Relaxed structures: Im-3m Li(100) on P4/nmm TaMoN(001)

4 cells of Li(100) on 5 of TaMoN(001), with [010] along [120]; the film is strained by −1.1% and −1.1% in the plane and +2.2% along its normal. The learned potential PET-MAD placed the film on the substrate, for up to three pairs of terminations. DFT then relaxed up to 6 Å on each side of the interface, with the rest of the substrate held and the rest of the film rigid, and the same atoms of each slab alone.

The interface (Li28Mo20N20Ta20), relaxed in r2SCAN+rVV10:
88
Lattice="3.0719 6.1437 0 -6.1437 3.0719 0 0 0 40.32" pbc="T T F"
N -0.003 1.529 7.25
N -3.075 4.601 7.25
N -0.003 4.601 7.25
N -3.075 7.673 7.25
N -0.003 7.673 7.25
Ta -4.61 3.066 7.613
Ta -1.538 3.066 7.613
Ta -4.61 6.137 7.613
Ta -1.538 6.137 7.613
Ta 1.534 6.137 7.613
Mo -0.005 1.532 9.444
Mo -3.076 4.604 9.444
Mo -0.005 4.604 9.444
Mo -3.076 7.676 9.444
Mo -0.005 7.676 9.444
Mo -4.614 3.068 10.93
Mo -1.542 3.068 10.93
Mo 1.53 3.068 10.93
Mo -1.542 6.14 10.93
Mo 1.53 6.14 10.93
Ta -3.072 1.536 12.766
Ta 0 1.536 12.766
Ta -3.072 4.608 12.766
Ta 0 4.608 12.766
Ta -3.072 7.68 12.766
N -4.608 3.072 13.104
N -1.536 3.072 13.104
N 1.536 3.072 13.104
N -1.536 6.144 13.104
N 1.536 6.144 13.104
N -3.072 1.536 15.02
N 0 1.536 15.02
N -3.072 4.608 15.02
N 0 4.608 15.02
N -3.072 7.68 15.02
Ta -4.608 3.072 15.358
Ta -1.536 3.072 15.358
Ta 1.536 3.072 15.358
Ta -1.536 6.144 15.358
Ta 1.536 6.144 15.358
Mo -3.073 1.536 17.201
Mo -0.001 1.536 17.202
Mo -3.072 4.608 17.206
Mo -0.002 4.609 17.206
Mo -3.074 7.68 17.203
Mo -4.609 3.069 18.698
Mo -1.538 3.066 18.705
Mo 1.534 3.072 18.699
Mo -1.535 6.15 18.703
Mo 1.536 6.149 18.7
Ta -3.071 1.537 20.641
Ta -0.01 1.534 20.615
Ta -3.079 4.602 20.558
Ta 0.002 4.613 20.558
Ta -3.062 7.686 20.601
N -4.607 3.079 20.858
N -1.534 3.086 20.876
N 1.536 3.075 20.858
N -1.54 6.133 20.872
N 1.533 6.136 20.861
Li -4.599 3.079 22.794
Li -1.513 3.104 22.835
Li -1.581 6.112 22.819
Li 1.531 6.137 22.796
Li -4.596 6.154 22.774
Li -0.038 7.638 24.512
Li 0.241 1.562 24.682
Li -3.324 7.699 24.778
Li -2.978 4.798 25.446
Li -0.037 4.437 25.566
Li -1.515 0.881 26.606
Li -4.593 2.498 26.59
Li 0.785 1.684 28.11
Li -2.287 3.22 28.11
Li 2.321 4.756 28.11
Li -0.751 6.292 28.11
Li -1.521 0.918 29.831
Li -4.593 2.454 29.831
Li 0.015 3.99 29.831
Li -3.057 5.526 29.831
Li 0.784 1.69 31.556
Li -2.288 3.226 31.556
Li 2.32 4.762 31.556
Li -0.752 6.298 31.556
Li -1.521 0.922 33.444
Li -4.593 2.458 33.444
Li 0.015 3.994 33.444
Li -3.057 5.53 33.444

The strained slab of Im-3m Li(100) alone (Li28), relaxed in r2SCAN+rVV10:
28
Lattice="3.0719 6.1437 0 -6.1437 3.0719 0 0 0 24" pbc="T T F"
Li -1.511 0.92 6.287
Li -4.583 2.456 6.287
Li 0.025 3.992 6.287
Li -3.047 5.528 6.287
Li 0.793 1.688 8.22
Li -2.279 3.224 8.22
Li 2.329 4.76 8.22
Li -0.743 6.296 8.22
Li -1.511 0.919 10.07
Li -4.583 2.455 10.07
Li 0.025 3.991 10.07
Li -3.047 5.527 10.07
Li 0.793 1.687 12
Li -2.279 3.223 12
Li 2.329 4.758 12
Li -0.743 6.294 12
Li -1.512 0.92 13.721
Li -4.584 2.456 13.721
Li 0.024 3.992 13.721
Li -3.048 5.528 13.721
Li 0.793 1.692 15.446
Li -2.279 3.228 15.446
Li 2.329 4.764 15.446
Li -0.743 6.3 15.446
Li -1.513 0.924 17.333
Li -4.585 2.46 17.333
Li 0.023 3.996 17.333
Li -3.049 5.532 17.333
